Relaxed structures from a DFT study of these cases:
- P on Si's site with added H near the interface of HfO2/SiO2 on Si0.75Ge0.25(001) strained to Si
- P on Si's site near the interface of HfO2/SiO2 on Si0.75Ge0.25(001) strained to Si

They can include metastable forms and reference structures, such as a clean host or a free molecule. Learned potentials proposed many of the starting structures, and made any amorphous part.

A periodic cell (Ge22H5Hf33O130PSi99, charge +1, net moment 1 μB), relaxed in HSE06:
290
Lattice="10.8885 0 0 0 10.8885 0 1.0626 -0.3853 38.1647" pbc="T T T"
O 2.861 2.738 0.122
Si 4.062 3.836 0.233
O 8.326 8.121 0.175
Si 9.491 9.252 0.211
Si 1.607 1.727 0.335
Si 2.011 7.047 0.291
Si 4.08 9.378 0.286
Si 7.216 6.968 0.411
Si 7.509 1.786 0.498
Si 9.145 3.55 0.502
Si 0.258 8.119 1.506
Ge 2.836 0.038 1.554
Si 8.528 0.035 1.636
Si 5.688 2.755 1.626
Si 3.086 5.489 1.629
Ge 5.595 8.164 1.636
Ge 8.309 5.371 1.745
Ge 0.074 2.734 1.769
Si 4.306 1.351 2.945
Ge 1.572 4.197 2.983
Si 9.822 6.77 2.961
Si 1.529 9.5 2.976
Ge 7.031 9.599 2.965
Si 6.927 4.071 3.146
Si 4.346 6.778 3.107
Si 9.776 1.271 3.177
Ge 2.937 2.717 4.347
Ge 8.412 8.142 4.34
Si 5.623 0.014 4.372
Si 8.362 2.693 4.426
Si 0.22 5.486 4.423
Si 2.921 8.167 4.358
Si 5.662 5.456 4.517
Si 0.266 10.822 4.471
Si 6.985 1.345 5.74
Si 1.571 6.835 5.749
Si 1.597 1.348 5.798
Si 4.263 4.085 5.771
Si 9.766 4.073 5.764
Si 7.056 6.815 5.822
Si 4.299 9.5 5.751
Si 9.747 9.5 5.769
Si 2.974 -0.009 7.124
Ge 8.359 -0.016 7.127
Ge 5.619 2.696 7.122
Ge 2.912 5.459 7.146
Si 8.452 5.461 7.138
Si 0.224 2.713 7.164
Ge 11.072 8.129 7.165
Si 5.666 8.166 7.174
Si 4.305 1.309 8.527
Si 9.74 1.346 8.517
Si 1.56 4.095 8.549
Ge 7.041 4.1 8.479
Si 4.314 6.78 8.545
Ge 1.576 9.55 8.53
Si 9.732 6.783 8.6
Si 7.02 9.518 8.562
Si 2.943 2.683 9.829
Si 5.684 0.009 9.925
Si 11.03 -0.02 9.897
Ge 8.364 2.695 9.934
Si 5.702 5.441 9.891
Ge 2.971 8.158 9.945
Si 8.358 8.166 9.946
Si 11.105 5.435 9.95
Si 1.533 1.376 11.123
Si 4.514 3.848 11.134
Si 9.697 4.111 11.269
Si 6.965 6.824 11.29
Si 1.504 6.866 11.317
Si 4.371 9.546 11.278
Si 9.671 9.557 11.348
Si 7.038 1.298 11.386
H 3.763 4.859 12.171
Ge 2.95 0.095 12.48
Ge 11.05 2.666 12.527
P 5.707 2.664 12.7
Ge 8.319 5.468 12.667
Si 11.063 8.213 12.681
Si 8.346 -0.039 12.825
Ge 5.658 8.19 12.756
Si 2.696 5.841 12.997
Ge 1.469 4.094 13.931
Si 1.64 9.607 13.884
Si 4.28 1.369 14.007
Si 9.772 1.338 14.068
Si 6.923 4.093 14.101
Si 9.713 6.859 14.059
Si 4.198 7.046 14.294
Ge 7.015 9.512 14.359
Si 2.654 2.566 15.212
Si 0.559 0.204 15.291
Si 8.628 2.936 15.309
Si 10.807 5.207 15.255
Si 5.766 5.753 15.446
Si 3.268 8.908 15.418
Si 5.091 10.526 15.397
Si 8.222 7.799 15.624
O 1.658 1.356 15.655
O 9.639 4.147 15.764
O 7.076 6.653 15.801
H 0.686 5.801 16.362
O 8.101 2.17 16.64
O 3.069 3.312 16.577
O 11.188 10.315 16.708
H 5.366 0.155 16.765
O 5.1 5.398 16.875
O 2.482 8.756 16.863
O 8.848 8.03 17.117
Si 1.242 9.418 17.706
O 6.451 3.545 18.032
Si 2.573 3.384 18.124
Si 7.832 2.708 18.155
O 1.05 3.982 18.205
O 10.028 5.91 18.18
Si 5.3 4.644 18.291
O 11.182 8.267 18.318
Si 9.763 7.494 18.366
O 9.211 3.462 18.591
O 2.647 1.901 18.724
O 3.808 4.217 18.788
Si 10.484 4.477 18.812
O 1.891 10.289 18.889
O 7.432 1.502 19.119
O 5.939 5.567 19.448
Si 2.037 0.791 19.716
O 9.002 7.76 19.788
O 11.436 1.327 20.081
O 6.656 10.077 20.134
Si 7.518 0.549 20.415
O 10.702 4.683 20.378
O 9.118 0.279 20.583
O 2.921 0.607 21.038
Si 6.375 5.196 20.973
Si 10.364 1.05 21.234
O 7.814 4.533 21.231
Si 9.185 7.997 21.391
Hf 5.985 8.809 21.476
O 5.264 4.176 21.596
O 6.375 6.672 21.659
O 7.065 1.207 21.805
O 3.235 5.771 21.831
O 10.356 8.949 21.757
Hf 9.695 4.468 22.008
O 4.14 8.236 22.025
O 10 2.422 22.083
O 9.3 6.579 22.222
O 7.846 8.573 22.208
O 2.846 3.159 22.342
O 1.546 7.716 22.31
Si 3.876 4.384 22.364
O 11.008 0.283 22.504
Si 3.006 7.202 22.532
O 5.392 10.275 22.745
Hf 3.133 1.048 22.961
O 11.269 4.817 23.311
Hf 0.686 9.242 23.292
O 2.58 9.968 23.444
Hf 7.568 6.651 23.496
Hf 6.569 0.855 23.701
O 4.886 1.954 23.748
O 1.568 1.827 23.881
O 3.829 4.619 24.014
O 6.462 5.024 23.984
Hf 10.422 1.547 24.132
O 8.845 4.872 24.103
O 8.391 1.989 24.175
O 3.341 7.228 24.203
O 5.87 7.623 24.2
Hf 1.833 3.838 24.341
Hf 4.428 9.207 24.297
O 11.453 7.832 24.821
Hf 10.417 6.037 24.899
O 8.723 7.445 24.948
O 10.633 10.611 24.901
O 6.21 10.161 25.059
O 3.701 0.34 25.225
Hf 7.485 3.616 25.181
Hf 5.034 5.929 25.153
O 10.995 3.077 25.423
O 1.369 5.491 25.619
O 6.564 1.682 25.7
Hf 4.53 2.196 25.883
O 2.704 3.011 26.052
O 5.574 4.016 26.088
Hf 2.147 7.321 26.174
O 3.701 8.781 26.191
O 6.693 6.268 26.488
O 3.747 6.034 26.67
O 8.6 9.767 26.686
O 9.779 5.996 26.772
Hf 6.816 -0.249 26.924
O 1.449 0.775 27.018
Hf 8.294 7.582 26.951
O 1.272 9.12 27.037
Hf 10.518 10.427 26.955
O 7.977 3.753 27.073
Hf 3.009 10.473 27.079
O 9.922 1.457 27.199
Hf 0.929 2.712 27.324
O 4.684 0.891 27.511
O 6.502 8.814 27.726
Hf 6.503 4.917 28.06
O 1.934 6.899 28.229
O 9.967 7.93 28.188
O 7.256 1.134 28.347
O 10.379 3.911 28.366
Hf 8.866 2.494 28.542
O 2.237 3.781 28.481
O 4.905 3.667 28.62
Hf 3.369 5.468 28.652
O 8.016 6.172 28.709
Hf 9.949 5.854 28.912
O 5.21 6.389 29.007
O 2.763 9.714 29.036
O 10.616 10.325 29.032
Hf 0.825 8.506 29.139
Hf 5.592 1.877 29.365
O 0.918 1.864 29.521
O 7.292 3.461 29.572
Hf 5.768 8.325 29.556
O 5.4 10.471 29.806
O 3.729 1.5 30.063
O 11.059 6.93 30.277
O 9.261 1.864 30.43
Hf 2.355 2.963 30.362
O 2.894 5.098 30.537
O 7.378 8.206 30.542
Hf 10.89 0.479 30.744
Hf 3.607 10.357 30.683
O 9.539 4.637 30.922
O 0.899 9.35 31.046
O 4.41 8.472 31.059
O 5.855 2.482 31.407
Hf 7.927 3.228 31.56
O 1.946 0.836 31.764
O 1.065 3.678 31.825
Si 10.584 4.483 32.132
Si 7.714 8.4 32.106
O 3.512 3.378 32.223
O 7.075 4.91 32.252
Hf 11.16 7.853 32.3
O 9.881 0.087 32.439
O 2.399 7.203 32.424
O 9.172 7.839 32.369
O 7.465 9.944 32.486
Hf 2.517 5.177 32.614
Si 4.829 2.587 32.673
O 7.817 1.699 32.805
O 11.242 5.8 32.779
O 6.509 7.581 32.922
O 3.216 9.829 32.863
O 4.25 1.111 33.047
Si 8.414 0.237 33.087
O 4.735 5.942 33.108
Hf 4.058 7.942 33.122
Si 2.744 0.462 33.15
O 9.782 3.568 33.243
Si 6.382 5.931 33.254
O 5.429 3.295 34.015
O 11.195 8.693 34.102
O 1.923 0.77 34.469
O 2.442 5.182 34.579
O 8.273 0.047 34.711
O 7.191 5.832 34.67
Si 9.99 3.412 34.897
O 3.425 7.593 34.984
O 11.514 2.865 35.253
O 8.807 2.478 35.441
O 9.634 4.884 35.446
O 9.271 7.44 35.424
O 3.492 2.51 35.511
Si 5.116 2.765 35.535
Si 10.767 8.111 35.53
Si 1.96 1.936 35.598
Si 8.493 6.037 35.624
Si 2.45 6.43 35.596
Si 7.813 1.218 35.716
O 6.203 1.543 35.668
O 11.837 6.961 35.902
O 5.452 3.747 36.8
O 10.819 9.18 36.788
O 1.873 1.234 37.059
O 2.858 5.851 37.068
O 7.876 5.966 37.127
O 8.116 0.755 37.228
H 5.798 9.569 37.251
H 10.707 3.61 37.355
O 4.022 7.904 37.991

A periodic cell (Ge22H5Hf33O130PSi99), relaxed in HSE06:
290
Lattice="10.8885 0 0 0 10.8885 0 1.0626 -0.3853 38.1647" pbc="T T T"
O 2.837 2.757 0.1
O 8.305 8.135 0.149
Si 4.04 3.852 0.233
Si 9.471 9.265 0.209
Si 1.59 1.74 0.334
Si 1.991 7.06 0.293
Si 4.058 9.389 0.283
Si 7.198 6.982 0.406
Si 7.488 1.797 0.499
Si 9.123 3.561 0.5
Si 0.236 8.132 1.504
Si 8.504 0.045 1.637
Ge 2.817 0.051 1.55
Si 5.665 2.768 1.62
Si 3.059 5.503 1.634
Ge 5.574 8.177 1.631
Ge 8.29 5.385 1.739
Ge 0.054 2.746 1.765
Si 4.282 1.369 2.942
Ge 1.544 4.209 2.989
Si 9.799 6.784 2.96
Si 1.506 9.516 2.973
Ge 7.006 9.611 2.967
Si 6.902 4.088 3.138
Si 4.323 6.799 3.109
Si 9.753 1.286 3.175
Ge 8.389 8.153 4.34
Si 5.598 0.034 4.37
Ge 2.914 2.731 4.35
Si 8.334 2.709 4.421
Si 0.188 5.5 4.429
Si 2.899 8.192 4.363
Si 5.636 5.469 4.513
Si 0.243 10.835 4.467
Si 6.961 1.362 5.74
Si 1.551 6.848 5.744
Si 1.569 1.363 5.797
Si 4.24 4.1 5.773
Si 9.721 4.091 5.772
Si 7.029 6.828 5.819
Si 4.271 9.539 5.761
Si 9.725 9.512 5.766
Si 2.947 0.033 7.149
Ge 8.335 -0.004 7.121
Ge 5.598 2.714 7.126
Ge 2.886 5.473 7.147
Si 11.078 2.726 7.153
Si 8.401 5.472 7.16
Ge 11.051 8.138 7.158
Si 5.641 8.188 7.16
Si 9.708 1.363 8.512
Si 1.521 4.104 8.538
Ge 6.985 4.116 8.519
Si 4.298 6.805 8.53
Ge 1.55 9.56 8.526
Si 4.276 1.363 8.558
Si 9.711 6.794 8.594
Si 6.997 9.527 8.555
Si 5.657 0.018 9.91
Si 11.007 -0.006 9.884
Ge 8.354 2.721 9.939
Si 2.925 2.771 9.871
Si 11.068 5.43 9.945
Si 5.642 5.479 9.926
Ge 2.944 8.161 9.931
Si 8.336 8.167 9.935
Si 1.519 1.388 11.098
Si 4.293 4.11 11.303
Si 9.65 4.148 11.304
Si 1.549 6.789 11.304
Si 7.006 6.788 11.298
Si 4.356 9.541 11.262
Si 9.668 9.543 11.328
Si 6.981 1.342 11.358
Ge 2.93 0.093 12.454
Ge 11.033 2.667 12.503
P 5.604 2.701 12.655
Si 2.977 5.527 12.699
Ge 5.684 8.178 12.71
Si 11.06 8.155 12.653
Si 8.316 -0.018 12.798
Ge 8.159 5.317 12.779
Si 1.621 9.574 13.831
Ge 1.528 4.081 13.858
Si 4.266 1.342 13.984
Si 9.774 1.325 14.041
Si 9.668 6.799 13.986
Si 4.244 6.92 14.164
Ge 7.022 9.499 14.328
Si 6.654 3.745 14.502
Si 2.643 2.529 15.182
Si 10.856 5.217 15.18
Si 0.559 0.174 15.255
H 5.773 2.736 15.287
Si 3.249 8.784 15.307
Si 5.045 10.437 15.327
Si 8.695 2.912 15.351
Si 5.796 5.741 15.47
Si 8.252 7.787 15.587
O 1.623 1.348 15.655
O 9.753 4.111 15.74
O 7.079 6.683 15.814
H 0.729 5.815 16.295
O 3.061 3.297 16.545
H 5.259 0.031 16.721
O 8.299 2.119 16.731
O 11.207 10.277 16.678
O 2.485 8.681 16.788
O 5.085 5.508 16.923
O 8.889 8.027 17.089
Si 1.282 9.381 17.647
O 6.559 3.623 17.94
Si 2.62 3.364 18.098
Si 7.904 2.74 18.169
O 1.111 3.991 18.241
O 10.077 5.914 18.169
Si 5.35 4.656 18.259
Si 9.797 7.498 18.334
O 11.217 8.267 18.325
O 2.674 1.88 18.705
O 9.265 3.489 18.675
O 3.885 4.15 18.769
Si 10.548 4.501 18.821
O 1.957 10.257 18.829
O 7.409 1.596 19.176
O 5.965 5.542 19.463
Si 2.066 0.752 19.667
O 9.028 7.753 19.769
O 0.571 1.273 20.047
O 6.66 10.111 20.132
Si 7.524 0.582 20.415
O 10.76 4.741 20.392
O 9.121 0.292 20.568
O 2.932 0.587 21.015
Si 6.387 5.187 20.981
Si 10.387 1.043 21.203
O 7.829 4.54 21.267
Si 9.203 7.993 21.366
Hf 6.001 8.816 21.449
O 5.282 4.165 21.614
O 6.375 6.668 21.663
O 7.087 1.213 21.824
O 3.256 5.771 21.828
O 10.365 8.952 21.752
Hf 9.725 4.475 21.985
O 4.159 8.241 22.038
O 10.035 2.424 22.053
O 9.321 6.585 22.221
O 7.856 8.568 22.179
O 2.853 3.159 22.333
O 1.564 7.717 22.303
Si 3.887 4.381 22.36
O 11.024 0.283 22.487
Si 3.023 7.201 22.527
O 5.416 10.268 22.738
Hf 3.139 1.046 22.928
O 11.281 4.817 23.313
Hf 0.699 9.244 23.278
O 2.593 9.972 23.436
Hf 7.58 6.644 23.478
Hf 6.58 0.853 23.701
O 4.891 1.944 23.738
O 1.583 1.825 23.871
O 3.837 4.613 24.013
O 6.473 5.022 23.986
Hf 10.435 1.549 24.104
O 8.858 4.876 24.104
O 8.408 1.994 24.172
O 3.351 7.223 24.2
O 5.883 7.617 24.205
Hf 1.843 3.835 24.337
Hf 4.444 9.201 24.283
O 11.464 7.837 24.812
Hf 10.425 6.043 24.889
O 8.727 7.449 24.94
O 10.64 10.618 24.889
Hf 5.044 5.929 25.149
O 6.218 10.157 25.059
O 3.712 0.336 25.226
Hf 7.502 3.619 25.174
O 11.006 3.068 25.415
O 1.374 5.491 25.618
O 6.575 1.683 25.694
Hf 4.537 2.195 25.868
O 2.712 3.01 26.05
O 5.585 4.015 26.089
Hf 2.156 7.323 26.166
O 3.708 8.78 26.183
O 6.697 6.273 26.49
O 3.754 6.033 26.666
O 8.608 9.771 26.681
O 9.784 6.001 26.764
Hf 6.824 -0.243 26.92
Hf 8.3 7.584 26.94
Hf 10.528 10.432 26.943
O 1.457 0.776 27.014
O 1.279 9.123 27.029
O 7.986 3.758 27.07
Hf 3.019 10.474 27.068
O 9.93 1.46 27.202
Hf 0.935 2.713 27.316
O 4.692 0.899 27.507
O 6.506 8.822 27.722
Hf 6.509 4.92 28.055
O 1.94 6.904 28.223
O 9.973 7.935 28.18
O 7.261 1.14 28.345
O 10.386 3.916 28.358
Hf 8.872 2.501 28.538
O 2.24 3.785 28.475
O 4.907 3.679 28.623
Hf 3.375 5.47 28.647
O 8.023 6.175 28.704
Hf 9.955 5.859 28.903
O 5.214 6.396 29.004
O 2.769 9.718 29.03
O 10.621 10.329 29.024
Hf 0.83 8.511 29.132
Hf 5.594 1.883 29.359
O 0.92 1.868 29.515
Hf 5.767 8.332 29.549
O 7.295 3.465 29.567
O 5.403 10.482 29.804
O 3.73 1.508 30.055
O 11.064 6.936 30.268
O 9.266 1.871 30.425
Hf 2.355 2.969 30.357
O 2.892 5.104 30.53
O 7.377 8.212 30.532
Hf 10.891 0.483 30.737
Hf 3.609 10.365 30.678
O 9.54 4.645 30.911
O 0.899 9.355 31.04
O 4.412 8.481 31.054
O 5.853 2.492 31.402
Hf 7.927 3.236 31.555
O 1.945 0.842 31.755
O 1.062 3.683 31.818
Si 10.582 4.49 32.124
Si 7.713 8.404 32.097
O 3.509 3.384 32.216
O 7.072 4.919 32.24
Hf 11.16 7.86 32.297
O 9.879 0.092 32.431
O 2.397 7.21 32.416
O 9.171 7.842 32.355
O 7.466 9.948 32.477
Hf 2.515 5.184 32.61
Si 4.827 2.595 32.668
O 7.814 1.702 32.789
O 11.24 5.806 32.77
O 6.507 7.587 32.912
O 3.214 9.836 32.856
O 4.248 1.116 33.034
Si 8.412 0.243 33.081
Si 2.741 0.47 33.144
O 4.731 5.949 33.097
Hf 4.055 7.949 33.119
O 9.774 3.578 33.231
Si 6.379 5.937 33.246
O 5.424 3.306 34.008
O 11.185 8.706 34.093
O 1.916 0.778 34.458
O 2.441 5.193 34.571
O 8.264 0.057 34.703
O 7.186 5.837 34.659
Si 9.982 3.421 34.89
O 3.419 7.601 34.974
O 11.507 2.874 35.234
O 8.795 2.487 35.421
O 9.626 4.895 35.432
O 9.262 7.449 35.405
O 3.483 2.519 35.491
Si 5.107 2.777 35.533
Si 10.756 8.124 35.524
Si 1.951 1.944 35.592
Si 8.484 6.048 35.62
Si 2.443 6.44 35.594
Si 7.804 1.228 35.712
O 6.194 1.554 35.655
O 11.827 6.97 35.879
O 5.437 3.759 36.793
O 10.808 9.189 36.779
O 1.861 1.244 37.047
O 2.843 5.863 37.063
O 7.863 5.978 37.116
O 8.107 0.768 37.22
H 5.772 9.578 37.243
H 10.676 3.607 37.343
O 4 7.914 37.979

A periodic cell (Ge22H5Hf33O130PSi99), relaxed in HSE06:
290
Lattice="10.8885 0 0 0 10.8885 0 1.0626 -0.3853 38.1647" pbc="T T T"
O 2.831 2.774 0.1
O 8.304 8.145 0.149
Si 4.036 3.868 0.231
Si 9.47 9.276 0.209
Si 1.589 1.752 0.339
Si 1.991 7.074 0.299
Si 4.058 9.403 0.29
Si 7.197 6.992 0.41
Si 7.487 1.81 0.506
Si 9.123 3.573 0.506
Si 0.235 8.147 1.507
Ge 2.819 0.068 1.558
Si 8.506 0.056 1.639
Si 5.661 2.789 1.618
Si 3.06 5.518 1.638
Ge 5.576 8.19 1.636
Ge 8.29 5.399 1.745
Ge 0.054 2.759 1.771
Si 4.283 1.394 2.946
Ge 1.545 4.225 2.994
Si 9.799 6.801 2.965
Si 1.505 9.533 2.977
Ge 7.009 9.625 2.972
Si 6.894 4.105 3.14
Si 4.322 6.814 3.114
Si 9.753 1.297 3.179
Si 5.607 0.063 4.367
Ge 2.912 2.75 4.362
Si 8.324 2.72 4.415
Si 0.187 5.516 4.432
Si 2.9 8.213 4.366
Ge 8.392 8.17 4.35
Si 0.244 -0.038 4.476
Si 5.636 5.489 4.522
Si 1.552 6.866 5.744
Si 4.275 9.578 5.747
Si 1.566 1.379 5.809
Si 6.971 1.374 5.757
Si 4.245 4.115 5.784
Si 9.706 4.102 5.758
Si 7.028 6.849 5.83
Si 9.729 9.527 5.781
Ge 5.602 2.723 7.14
Si 11.043 2.735 7.144
Ge 2.889 5.496 7.148
Si 5.652 8.251 7.145
Ge 8.351 0.013 7.15
Si 2.959 0.055 7.157
Si 8.399 5.477 7.16
Ge 11.06 8.154 7.17
Si 1.484 4.117 8.495
Ge 6.986 4.13 8.532
Si 4.3 6.884 8.486
Ge 1.558 9.587 8.533
Si 4.278 1.383 8.583
Si 9.713 1.376 8.562
Si 9.703 6.804 8.59
Si 6.999 9.565 8.588
Si 2.877 2.806 9.821
Si 5.62 5.548 9.85
Si 11.043 0.004 9.929
Si 11.075 5.45 9.932
Ge 2.949 8.191 9.944
Si 8.357 8.184 9.945
Si 5.67 0.058 9.969
Ge 8.315 2.71 9.988
Si 1.58 1.394 11.14
Si 4.195 4.242 11.141
Si 9.718 4.097 11.283
Si 1.556 6.799 11.302
Si 6.977 6.816 11.272
Si 4.381 9.542 11.291
Si 9.739 9.493 11.355
Si 7.062 1.266 11.477
H 5.064 3.345 11.947
Ge 3.019 0.118 12.524
Ge 11.068 2.636 12.55
Si 2.972 5.537 12.648
Ge 8.316 5.43 12.67
Si 11.118 8.139 12.678
Si 8.404 -0.102 12.822
Ge 5.69 8.165 12.752
P 6.322 2.073 13.473
Ge 1.61 4.052 13.852
Si 1.681 9.566 13.863
Si 9.79 1.3 14.079
Si 9.754 6.786 14.075
Si 4.375 1.231 14.183
Si 7.07 4.054 14.236
Si 4.234 6.862 14.16
Ge 7.041 9.473 14.365
Si 2.707 2.504 15.217
Si 10.994 5.19 15.24
Si 0.595 0.164 15.273
Si 8.815 2.973 15.383
Si 5.825 5.704 15.439
Si 3.246 8.683 15.364
Si 5.042 10.275 15.482
Si 8.255 7.77 15.616
O 1.664 1.335 15.672
O 7.082 6.661 15.847
O 9.971 4.048 15.872
H 0.874 5.857 16.312
O 3.058 3.308 16.578
O 8.262 2.18 16.702
O 11.231 10.259 16.691
O 2.438 8.571 16.821
O 5.116 5.381 16.869
H 5.296 10.655 16.902
O 8.88 8.022 17.118
Si 1.278 9.347 17.671
O 6.511 3.542 18.024
Si 2.606 3.363 18.127
Si 7.895 2.713 18.179
O 10.075 5.908 18.168
O 1.097 3.977 18.266
Si 5.337 4.623 18.271
Si 9.782 7.487 18.363
O 11.188 8.277 18.382
O 2.677 1.877 18.728
O 9.243 3.479 18.692
O 3.859 4.173 18.793
Si 10.529 4.491 18.826
O 1.99 10.238 18.821
O 7.46 1.511 19.141
O 5.961 5.546 19.446
Si 2.072 0.729 19.67
O 9.006 7.723 19.795
O 0.567 1.229 20.038
O 6.664 10.07 20.135
Si 7.532 0.538 20.414
O 10.737 4.739 20.397
O 9.125 0.243 20.601
O 2.931 0.564 21.021
Si 6.381 5.177 20.967
Si 10.392 1.012 21.208
O 7.819 4.524 21.257
Si 9.192 7.972 21.389
Hf 5.994 8.79 21.458
O 5.273 4.156 21.598
O 6.37 6.651 21.662
O 7.075 1.194 21.807
O 3.242 5.754 21.832
O 10.353 8.932 21.772
O 10.037 2.399 22.047
Hf 9.711 4.451 21.99
O 4.151 8.221 22.042
O 9.313 6.563 22.239
O 7.846 8.547 22.203
O 2.85 3.139 22.329
O 1.555 7.7 22.31
Si 3.881 4.363 22.356
O 11.042 0.266 22.492
Si 3.014 7.183 22.533
O 5.409 10.25 22.739
Hf 3.134 1.028 22.932
O 11.271 4.794 23.315
Hf 0.695 9.226 23.288
O 2.591 9.952 23.443
Hf 7.57 6.624 23.488
Hf 6.576 0.836 23.691
O 4.888 1.927 23.735
O 1.583 1.812 23.878
O 3.834 4.593 24.01
O 6.464 5 23.989
Hf 10.434 1.535 24.105
O 8.849 4.856 24.11
O 8.404 1.978 24.164
O 3.343 7.204 24.205
O 5.873 7.598 24.208
Hf 1.839 3.821 24.338
Hf 4.439 9.185 24.288
O 11.456 7.821 24.82
Hf 10.418 6.025 24.89
O 8.72 7.431 24.945
O 10.634 10.605 24.893
O 6.214 10.144 25.057
O 3.708 0.322 25.229
Hf 7.494 3.599 25.177
Hf 5.035 5.909 25.152
O 11.001 3.051 25.419
O 1.368 5.475 25.618
O 6.571 1.668 25.689
Hf 4.531 2.179 25.866
O 2.709 2.997 26.053
O 5.578 3.998 26.094
Hf 2.149 7.307 26.171
O 3.701 8.765 26.187
O 6.69 6.26 26.491
O 3.747 6.017 26.67
O 8.604 9.758 26.682
O 9.781 5.988 26.767
Hf 6.821 -0.254 26.918
Hf 8.295 7.571 26.944
Hf 10.522 10.42 26.948
O 1.452 0.763 27.018
O 1.274 9.111 27.033
O 7.979 3.745 27.072
Hf 3.014 10.461 27.071
O 9.925 1.447 27.206
Hf 0.931 2.701 27.32
O 4.686 0.89 27.508
O 6.5 8.813 27.724
Hf 6.504 4.909 28.058
O 1.935 6.891 28.227
O 9.969 7.923 28.182
O 7.255 1.13 28.344
O 10.381 3.904 28.361
Hf 8.867 2.489 28.541
O 2.235 3.774 28.48
O 4.902 3.673 28.631
Hf 3.372 5.458 28.653
O 8.019 6.164 28.706
Hf 9.951 5.848 28.906
O 5.211 6.388 29.007
O 2.766 9.707 29.033
O 10.616 10.318 29.028
Hf 0.825 8.5 29.135
Hf 5.589 1.873 29.362
O 0.915 1.857 29.519
O 7.291 3.455 29.57
Hf 5.762 8.325 29.552
O 5.398 10.475 29.809
O 3.724 1.499 30.058
O 11.059 6.926 30.272
O 9.261 1.861 30.429
Hf 2.349 2.96 30.362
O 2.886 5.096 30.536
O 7.374 8.209 30.535
Hf 10.886 0.474 30.742
Hf 3.603 10.357 30.682
O 9.537 4.637 30.914
O 0.896 9.347 31.043
O 4.407 8.474 31.057
O 5.849 2.484 31.404
Hf 7.923 3.229 31.559
O 1.94 0.835 31.76
O 1.058 3.675 31.824
Si 10.578 4.483 32.127
Si 7.71 8.399 32.101
O 3.504 3.377 32.221
O 7.068 4.912 32.244
Hf 11.157 7.853 32.301
O 9.875 0.087 32.437
O 2.394 7.203 32.42
O 9.168 7.835 32.357
O 7.463 9.941 32.486
Hf 2.512 5.177 32.617
Si 4.824 2.588 32.672
O 7.81 1.696 32.794
O 11.237 5.799 32.773
O 6.503 7.58 32.913
O 3.209 9.83 32.859
O 4.245 1.109 33.039
Si 8.408 0.238 33.088
Si 2.738 0.463 33.149
O 4.728 5.943 33.102
Hf 4.053 7.943 33.121
O 9.768 3.575 33.236
Si 6.376 5.931 33.25
O 5.422 3.301 34.009
O 11.182 8.704 34.093
O 1.914 0.774 34.464
O 2.438 5.194 34.578
O 8.26 0.057 34.711
O 7.184 5.835 34.663
Si 9.978 3.421 34.894
O 3.417 7.601 34.977
O 11.503 2.872 35.237
O 8.79 2.488 35.426
O 9.623 4.895 35.436
O 9.26 7.45 35.407
O 3.48 2.518 35.492
Si 5.103 2.778 35.536
Si 10.753 8.125 35.526
Si 1.949 1.943 35.596
Si 8.482 6.048 35.624
Si 2.44 6.442 35.599
Si 7.8 1.229 35.72
O 6.19 1.555 35.664
O 11.824 6.972 35.883
O 5.432 3.769 36.789
O 10.806 9.195 36.778
O 1.859 1.248 37.053
O 2.843 5.873 37.071
O 7.862 5.984 37.121
O 8.106 0.775 37.228
H 5.772 9.593 37.249
H 10.674 3.619 37.349
O 4 7.929 37.984
